Relaxed surfaces of TlNdTe4 (P4/nbm)

Miller indices refer to the conventional cell with roughly a = 6.9 Å, c = 8.5 Å. A slab's termination, or an adsorbate's site, needn't be the most stable one. Unless it was free, the lattice is the bulk crystal's, which may come from another functional.

A (001) slab (6 Nd, 24 Te and 6 Tl atoms), relaxed in r2SCAN+rVV10 with the first 14 atoms held:
36
Lattice="6.9138 0 0 0 6.9138 0 0 0 41.1096" pbc="T T F"
Tl 1.728 1.728 16.29
Tl 5.185 5.185 16.29
Te 4.199 0.742 18.647
Te 6.172 2.715 18.647
Te 2.715 4.199 18.647
Te 0.742 6.172 18.647
Nd 1.728 1.728 20.555
Nd 5.185 5.185 20.555
Te 6.172 0.742 22.462
Te 4.199 2.715 22.462
Te 0.742 4.199 22.462
Te 2.715 6.172 22.462
Tl 1.728 1.728 24.82
Tl 5.185 5.185 24.82
Tl 5.185 5.185 8.006
Te 4.252 0.689 10.116
Te 6.119 2.767 10.116
Te 2.767 4.252 10.116
Te 0.689 6.119 10.116
Nd 1.728 1.728 11.922
Nd 5.185 5.185 12.112
Te 6.224 0.797 13.931
Te 4.147 2.66 13.931
Te 0.797 4.147 13.931
Te 2.66 6.224 13.931
Te 4.254 0.69 27.179
Te 6.117 2.767 27.179
Te 2.767 4.254 27.179
Te 0.69 6.117 27.179
Nd 1.728 1.728 28.998
Nd 5.185 5.185 29.187
Te 6.224 0.795 30.993
Te 4.146 2.662 30.993
Te 0.795 4.146 30.993
Te 2.662 6.224 30.993
Tl 1.728 1.728 33.104
